Relaxed crystal structures

Ta3AgSi (P4/nmm), relaxed in r2SCAN:
{"group": "P4/nmm", "origin": 2, "cell": {"a": 3.806, "c": 11.591}, "sites": [["Ta", "2c", 0.25, 0.25, 0.0885], ["Ta", "4f", 0.75, 0.25, 0.2972], ["Ag", "2c", 0.25, 0.25, 0.4997], ["Si", "2c", 0.25, 0.25, 0.8655]]}

Ta3AgSi (P4/mbm), relaxed in r2SCAN:
{"group": "P4/mbm", "cell": {"a": 5.979, "c": 9.759}, "sites": [["Ta", "4g", 0.1633, 0.6633, 0], ["Ta", "8k", 0.3271, 0.8271, 0.2608], ["Si", "4e", 0, 0, 0.1336], ["Ag", "2b", 0, 0, 0.5], ["Ag", "2c", 0, 0.5, 0.5]]}

Ta3AgSi (P4/mbm), relaxed in r2SCAN:
{"group": "P4/mbm", "cell": {"a": 6.859, "c": 7.141}, "sites": [["Ta", "2a", 0, 0, 0], ["Ta", "2b", 0, 0, 0.5], ["Ta", "8k", 0.173, 0.673, 0.2283], ["Si", "4g", 0.3762, 0.8762, 0], ["Ag", "4h", 0.3691, 0.8691, 0.5]]}

Ta3AgSi (Pc), relaxed in r2SCAN:
{"group": "Pc", "cell": {"a": 44.04, "b": 6.145, "c": 4.988, "beta": 88.8}, "sites": [["Ta", "2a", 0.9931, 0.6395, 0], ["Ta", "2a", 0.0046, 0.1363, -0.0026], ["Ta", "2a", 0.0585, 0.8492, -0.0124], ["Ta", "2a", 0.0856, 0.3346, -0.0175], ["Ta", "2a", 0.1304, 0.6643, -0.0259], ["Ta", "2a", 0.1545, 0.1611, -0.0303], ["Ta", "2a", 0.201, 0.8377, -0.0389], ["Ta", "2a", 0.2251, 0.3369, -0.0434], ["Ta", "2a", 0.2714, 0.6626, -0.052], ["Ta", "2a", 0.2957, 0.1626, -0.0565], ["Ta", "2a", 0.342, 0.837, -0.0651], ["Ta", "2a", 0.3661, 0.3378, -0.0695], ["Ta", "2a", 0.4126, 0.6613, -0.0782], ["Ta", "2a", 0.4367, 0.1642, -0.0827], ["Ta", "2a", 0.4817, 0.8346, -0.0909], ["Ta", "2a", 0.5084, 0.3481, -0.0959], ["Ta", "2a", 0.5611, 0.6398, -0.1058], ["Ta", "2a", 0.5741, 0.1447, -0.108], ["Ta", "2a", 0.6231, 0.8689, -0.1179], ["Ta", "2a", 0.6238, 0.3831, -0.1185], ["Ta", "2a", 0.677, 0.1233, -0.1295], ["Ta", "2a", 0.6768, 0.627, -0.1279], ["Ta", "2a", 0.9447, 0.3628, 0.0103], ["Ta", "2a", 0.9436, 0.8879, 0.0141], ["Ag", "2a", 0.7312, 0.3756, 0.7316], ["Ag", "2a", 0.7314, 0.8745, 0.7313], ["Ag", "2a", 0.7842, 0.1251, 0.8701], ["Ag", "2a", 0.7842, 0.6249, 0.8703], ["Ag", "2a", 0.8368, 0.3762, 0.0085], ["Ag", "2a", 0.8368, 0.8737, 0.0107], ["Ag", "2a", 0.889, 0.1268, 0.1505], ["Ag", "2a", 0.8904, 0.623, 0.148], ["Si", "2a", 0.0391, 0.5, 0.2412], ["Si", "2a", 0.1068, 0, 0.2285], ["Si", "2a", 0.1777, 0.5, 0.2154], ["Si", "2a", 0.2484, 0, 0.2023], ["Si", "2a", 0.3187, 0.5, 0.1892], ["Si", "2a", 0.3894, 0, 0.1761], ["Si", "2a", 0.4602, 0.5, 0.163], ["Si", "2a", 0.5283, 0, 0.1504]]}

Ta3AgSi (C2), relaxed in r2SCAN:
{"group": "C2", "cell": {"a": 14.574, "b": 5.097, "c": 37.138, "beta": 97.6}, "sites": [["Ta", "4c", 0.0042, 0.2374, 0.0363], ["Ta", "4c", 0.0933, 0.7665, 0.0033], ["Ta", "4c", 0.1949, 0.9932, 0.0743], ["Ta", "4c", -0.1665, 0.0097, 0.0668], ["Ta", "4c", 0.0117, 0.7546, 0.0792], ["Ta", "4c", 0.2031, 0.2488, 0.0059], ["Ta", "4c", 0.0625, 0.7379, 0.1606], ["Ta", "4c", -0.0271, 0.2676, 0.1934], ["Ta", "4c", -0.1286, 0.4925, 0.1227], ["Ta", "4c", 0.233, 0.5112, 0.1302], ["Ta", "4c", 0.0546, 0.2552, 0.1176], ["Ta", "4c", -0.1372, 0.7494, 0.1908], ["Ta", "4c", 0.0714, 0.7474, 0.2331], ["Ta", "4c", 0.1606, 0.2666, 0.2007], ["Ta", "4c", 0.2613, 0.4963, 0.2737], ["Ta", "4c", -0.1023, 0.5121, 0.2635], ["Ta", "4c", 0.074, 0.2609, 0.2732], ["Ta", "4c", 0.2685, 0.7508, 0.2033], ["Ta", "4c", 0.1339, 0.234, 0.3493], ["Ta", "4c", 0.0199, 0.7662, 0.387], ["Ta", "4c", -0.0571, 0.9923, 0.3186], ["Ta", "4c", 0.3094, 0.0119, 0.3309], ["Ta", "4c", 0.1231, 0.749, 0.3129], ["Ta", "4c", -0.0654, 0.2476, 0.3878], ["Si", "4c", 0.1517, 0.4865, 0.0637], ["Si", "4c", -0.1441, 0.5166, 0.0513], ["Si", "4c", -0.085, 0.986, 0.1332], ["Si", "4c", 0.2103, 0.0178, 0.1458], ["Si", "4c", 0.2191, 0.9895, 0.2626], ["Si", "4c", -0.0807, 0.0185, 0.2475], ["Si", "4c", -0.0158, 0.4846, 0.3293], ["Si", "4c", 0.2852, 0.516, 0.3455], ["Ag", "4c", 0.2187, 0.7747, 0.3933], ["Ag", "4c", 0.3239, 0.2559, 0.4049], ["Ag", "4c", 0.1341, 0.2826, 0.4196], ["Ag", "4c", 0.2583, 0.4, 0.4771], ["Ag", "4c", 0.0224, 0.4126, 0.4662], ["Ag", "4c", 0.6351, 0.3295, 0.458], ["Ag", "4c", 0.4458, 0.4174, 0.4635], ["Ag", "4c", 0.8341, 0.3899, 0.4612]]}

Ta3AgSi (Cm), relaxed in r2SCAN:
{"group": "Cm", "cell": {"a": 5.075, "b": 8.851, "c": 59.957, "beta": 88.38}, "sites": [["Ta", "4b", 0, 0.3337, 0], ["Ta", "2a", -0.0062, 0, 0.0182], ["Ta", "2a", 0.4854, 0, 0.0437], ["Ta", "4b", 0.7354, 0.25, 0.0436], ["Ta", "2a", -0.023, 0, 0.0687], ["Ta", "4b", -0.0294, 0.336, 0.0879], ["Ta", "2a", -0.0382, 0, 0.1143], ["Ta", "2a", 0.4537, 0, 0.1386], ["Ta", "4b", 0.4459, 0.3368, 0.1618], ["Ta", "2a", 0.4379, 0, 0.1857], ["Ta", "2a", -0.0703, 0, 0.2103], ["Ta", "4b", -0.0782, 0.3372, 0.2341], ["Ta", "2a", -0.0862, 0, 0.2579], ["Ta", "2a", 0.4056, 0, 0.2826], ["Ta", "4b", 0.3976, 0.3372, 0.3064], ["Ta", "2a", 0.3897, 0, 0.3302], ["Ta", "2a", -0.1186, 0, 0.3549], ["Ta", "4b", -0.1265, 0.3372, 0.3787], ["Ta", "2a", -0.1345, 0, 0.4025], ["Ta", "2a", 0.3573, 0, 0.4272], ["Ta", "4b", 0.3494, 0.3372, 0.451], ["Ta", "2a", 0.3414, 0, 0.4748], ["Ta", "2a", -0.1668, 0, 0.4995], ["Ta", "4b", -0.1748, 0.3371, 0.5233], ["Ta", "2a", -0.1826, 0, 0.5471], ["Ta", "2a", 0.309, 0, 0.5718], ["Ta", "4b", 0.3011, 0.336, 0.5958], ["Ta", "2a", 0.294, 0, 0.6183], ["Ta", "2a", -0.2139, 0, 0.6418], ["Ta", "4b", -0.224, 0.3366, 0.671], ["Ta", "2a", -0.229, 0, 0.6833], ["Ta", "2a", 0.2539, 0, 0.7145], ["Ta", "4b", 0.7492, 0.1748, 0.7174], ["Ta", "2a", 0.735, 0, 0.7566], ["Ta", "4b", 0.7358, 0.335, 0.7566], ["Si", "4b", 0.2081, 0.25, 0.1252], ["Si", "4b", 0.1838, 0.25, 0.198], ["Si", "4b", 0.1597, 0.25, 0.2703], ["Si", "4b", 0.1356, 0.25, 0.3425], ["Si", "4b", 0.1114, 0.25, 0.4149], ["Si", "4b", 0.0873, 0.25, 0.4871], ["Si", "4b", 0.0631, 0.25, 0.5595], ["Si", "4b", 0.0388, 0.25, 0.6327], ["Ag", "2a", 0.0633, 0, 0.7971], ["Ag", "4b", 0.0626, 0.3336, 0.797], ["Ag", "2a", 0.3845, 0, 0.8363], ["Ag", "4b", 0.3832, 0.333, 0.8363], ["Ag", "2a", 0.7119, 0, 0.8755], ["Ag", "4b", 0.7032, 0.3364, 0.8755], ["Ag", "2a", 0.0268, 0, 0.9196], ["Ag", "4b", 0.029, 0.3329, 0.9132], ["Ag", "2a", 0.5123, 0, 0.9543], ["Ag", "4b", 0.7668, 0.2484, 0.9548], ["Ag", "2a", 0.0088, 0, 0.9743]]}

Ta3Si (Cmcm), relaxed in r2SCAN:
{"group": "Cmcm", "cell": {"a": 3.479, "b": 18.897, "c": 4.134}, "sites": [["Si", "4c", 0, 0.1663, 0.25], ["Ta", "4c", 0, 0.3044, 0.25], ["Ta", "4c", 0, 0.9316, 0.25], ["Ta", "4c", 0, 0.5603, 0.25]]}

Ta3AgSi (Cm), relaxed in r2SCAN:
{"group": "Cm", "cell": {"a": 5.084, "b": 8.77, "c": 60.619, "beta": 88.75}, "sites": [["Ta", "2a", 0.514, 0, 0.9565], ["Ta", "4b", -0.0918, 0.1979, 0.954], ["Ta", "2a", 0.0898, 0, 0.9826], ["Ta", "4b", 0.1028, 0.3326, 0.0012], ["Ta", "2a", 0.1005, 0, 0.0238], ["Ta", "2a", 0.5917, 0, 0.0475], ["Ta", "4b", 0.8414, 0.2497, 0.0474], ["Ta", "2a", 0.085, 0, 0.0726], ["Ta", "4b", 0.0797, 0.3355, 0.0917], ["Ta", "2a", 0.0731, 0, 0.1175], ["Ta", "2a", 0.5668, 0, 0.1418], ["Ta", "4b", 0.5609, 0.3363, 0.1647], ["Ta", "2a", 0.5547, 0, 0.1884], ["Ta", "2a", 0.0484, 0, 0.2129], ["Ta", "4b", 0.0422, 0.3368, 0.2365], ["Ta", "2a", 0.0361, 0, 0.26], ["Ta", "2a", 0.5297, 0, 0.2846], ["Ta", "4b", 0.5236, 0.3367, 0.3081], ["Ta", "2a", 0.5174, 0, 0.3317], ["Ta", "2a", 0.011, 0, 0.3563], ["Ta", "4b", 0.0048, 0.3367, 0.3798], ["Ta", "2a", -0.0012, 0, 0.4033], ["Ta", "2a", 0.4923, 0, 0.4279], ["Ta", "4b", 0.4863, 0.3368, 0.4514], ["Ta", "2a", 0.4802, 0, 0.475], ["Ta", "2a", -0.0264, 0, 0.4996], ["Ta", "4b", -0.0325, 0.3368, 0.5231], ["Ta", "2a", -0.0384, 0, 0.5466], ["Ta", "2a", 0.4549, 0, 0.5713], ["Ta", "4b", 0.4491, 0.3367, 0.5948], ["Ta", "2a", 0.4458, 0, 0.6179], ["Ta", "2a", -0.0657, 0, 0.6423], ["Ta", "4b", -0.0642, 0.3326, 0.6676], ["Ta", "2a", -0.0304, 0, 0.6873], ["Ta", "4b", 0.6362, 0.1918, 0.7101], ["Si", "4b", 0.3202, 0.25, 0.1285], ["Si", "4b", 0.3016, 0.25, 0.2006], ["Si", "4b", 0.2829, 0.25, 0.2723], ["Si", "4b", 0.2642, 0.25, 0.344], ["Si", "4b", 0.2455, 0.25, 0.4156], ["Si", "4b", 0.2269, 0.25, 0.4873], ["Si", "4b", 0.2083, 0.2501, 0.559], ["Si", "4b", 0.1926, 0.2484, 0.631], ["Ag", "2a", 0.2061, 0, 0.7259], ["Ag", "2a", 0.5206, 0, 0.7596], ["Ag", "4b", 0.4715, 0.3191, 0.7568], ["Ag", "2a", 0.8228, 0, 0.797], ["Ag", "4b", 0.8109, 0.3328, 0.7967], ["Ag", "2a", 0.137, 0, 0.8358], ["Ag", "4b", 0.1363, 0.3333, 0.8356], ["Ag", "2a", 0.4586, 0, 0.8744], ["Ag", "4b", 0.4579, 0.3332, 0.8745], ["Ag", "2a", 0.783, 0, 0.9138], ["Ag", "4b", 0.777, 0.3379, 0.9136]]}

Ta6Si (Cmmm), relaxed in r2SCAN:
{"group": "Cmmm", "cell": {"a": 5.168, "b": 9.12, "c": 5.219}, "sites": [["Si", "2b", 0.5, 0, 0], ["Ta", "4e", 0.25, 0.25, 0], ["Ta", "4k", 0, 0, 0.2553], ["Ta", "4j", 0, 0.3341, 0.5]]}

Ta3AgSi (P4bm), relaxed in r2SCAN:
{"group": "P4bm", "cell": {"a": 6.125, "c": 35.962}, "sites": [["Ta", "4c", 0.1746, 0.6746, 0], ["Ta", "4c", 0.3375, 0.8375, 0.0697], ["Ta", "4c", 0.1635, 0.6635, 0.1402], ["Ta", "4c", 0.3368, 0.8368, 0.2108], ["Ta", "4c", 0.1633, 0.6633, 0.2813], ["Ta", "4c", 0.3368, 0.8368, 0.3519], ["Ta", "4c", 0.1632, 0.6632, 0.4225], ["Ta", "4c", 0.3382, 0.8382, 0.493], ["Ta", "4c", 0.1783, 0.6783, 0.563], ["Ta", "2a", 0, 0, 0.6169], ["Ta", "2b", 0.5, 0, 0.6229], ["Ta", "4c", 0.2359, 0.7359, 0.676], ["Ta", "2a", 0, 0, 0.9475], ["Ta", "2b", 0.5, 0, 0.9397], ["Ag", "2a", 0, 0, 0.7309], ["Ag", "2b", 0.5, 0, 0.7312], ["Ag", "4c", 0.251, 0.751, 0.7833], ["Ag", "2a", 0, 0, 0.8359], ["Ag", "2b", 0.5, 0, 0.8355], ["Ag", "4c", 0.2473, 0.7473, 0.8881], ["Si", "2a", 0, 0, 0.0334], ["Si", "2a", 0, 0, 0.1046], ["Si", "2a", 0, 0, 0.1754], ["Si", "2a", 0, 0, 0.246], ["Si", "2a", 0, 0, 0.3167], ["Si", "2a", 0, 0, 0.3873], ["Si", "2a", 0, 0, 0.4582], ["Si", "2a", 0, 0, 0.5296]]}

Ta3AgSi (P21/m), relaxed in r2SCAN:
{"group": "P2_1/m", "cell": {"a": 6.845, "b": 3.45, "c": 28.667, "beta": 95.74}, "sites": [["Ta", "2e", 0.0449, 0.25, 0.2395], ["Ta", "2e", 0.0916, 0.25, 0.6836], ["Ta", "2e", 0.2588, 0.25, 0.793], ["Ta", "2e", 0.2631, 0.25, 0.0794], ["Ta", "2e", 0.4299, 0.25, 0.9599], ["Ta", "2e", 0.424, 0.25, 0.1912], ["Ta", "2e", 0.5919, 0.25, 0.3577], ["Ta", "2e", 0.6156, 0.25, 0.7228], ["Ta", "2e", 0.6796, 0.25, 0.6115], ["Ta", "2e", 0.7801, 0.25, 0.1194], ["Ta", "2e", 0.8476, 0.25, 0.0078], ["Ta", "2e", 0.8811, 0.25, 0.8409], ["Ag", "2e", -0.0014, 0.25, 0.4044], ["Ag", "2e", 0.2697, 0.25, 0.5624], ["Ag", "2e", 0.44, 0.25, 0.4634], ["Ag", "2e", 0.8629, 0.25, 0.5176], ["Si", "2e", 0.0346, 0.25, 0.929], ["Si", "2e", 0.2049, 0.25, 0.3262], ["Si", "2e", 0.5111, 0.25, 0.8719], ["Si", "2e", 0.6759, 0.25, 0.2702]]}

Ta3Si (Pnma), relaxed in r2SCAN:
{"group": "Pnma", "cell": {"a": 6.874, "b": 3.436, "c": 11.347}, "sites": [["Ta", "4c", 0.8443, 0.25, 0.0191], ["Ta", "4c", 0.2288, 0.25, 0.2], ["Ta", "4c", 0.4465, 0.25, 0.8995], ["Si", "4c", 0.0647, 0.25, 0.8217]]}

Ta3AgSi (P21/m), relaxed in r2SCAN:
{"group": "P2_1/m", "cell": {"a": 6.863, "b": 3.442, "c": 57.098, "beta": 89.29}, "sites": [["Ta", "2e", 0.8792, 0.25, 0.6068], ["Ta", "2e", 0.2621, 0.25, 0.6432], ["Ta", "2e", 0.7671, 0.25, 0.6627], ["Ta", "2e", 0.3763, 0.25, 0.698], ["Ta", "2e", 0.9767, 0.25, 0.7218], ["Ta", "2e", 0.4692, 0.25, 0.7812], ["Ta", "2e", 0.8646, 0.25, 0.8051], ["Ta", "2e", 0.2451, 0.25, 0.8411], ["Ta", "2e", 0.7433, 0.25, 0.8609], ["Ta", "2e", 0.3552, 0.25, 0.8968], ["Ta", "2e", 0.9551, 0.25, 0.9206], ["Ta", "2e", 0.4488, 0.25, 0.98], ["Ta", "2e", 0.8439, 0.25, 0.0038], ["Ta", "2e", 0.2244, 0.25, 0.0397], ["Ta", "2e", 0.7224, 0.25, 0.0596], ["Ta", "2e", 0.3343, 0.25, 0.0956], ["Ta", "2e", 0.9341, 0.25, 0.1194], ["Ta", "2e", 0.4282, 0.25, 0.1788], ["Ta", "2e", 0.8233, 0.25, 0.2025], ["Ta", "2e", 0.2045, 0.25, 0.2384], ["Ta", "2e", 0.7024, 0.25, 0.2583], ["Ta", "2e", 0.3133, 0.25, 0.2942], ["Ta", "2e", 0.9124, 0.25, 0.3184], ["Ta", "2e", 0.4046, 0.25, 0.3771], ["Si", "2e", 0.5925, 0.25, 0.7373], ["Si", "2e", 0.0888, 0.25, 0.7658], ["Si", "2e", 0.5716, 0.25, 0.9361], ["Si", "2e", 0.0686, 0.25, 0.9646], ["Si", "2e", 0.5507, 0.25, 0.1348], ["Si", "2e", 0.0479, 0.25, 0.1633], ["Si", "2e", 0.5287, 0.25, 0.3335], ["Si", "2e", 0.0305, 0.25, 0.3619], ["Ag", "2e", 0.7902, 0.25, 0.4007], ["Ag", "2e", 0.1982, 0.25, 0.4317], ["Ag", "2e", 0.5818, 0.25, 0.4547], ["Ag", "2e", 0.9636, 0.25, 0.4801], ["Ag", "2e", 0.3454, 0.25, 0.5074], ["Ag", "2e", 0.725, 0.25, 0.5306], ["Ag", "2e", 0.1151, 0.25, 0.56], ["Ag", "2e", 0.5001, 0.25, 0.5837]]}
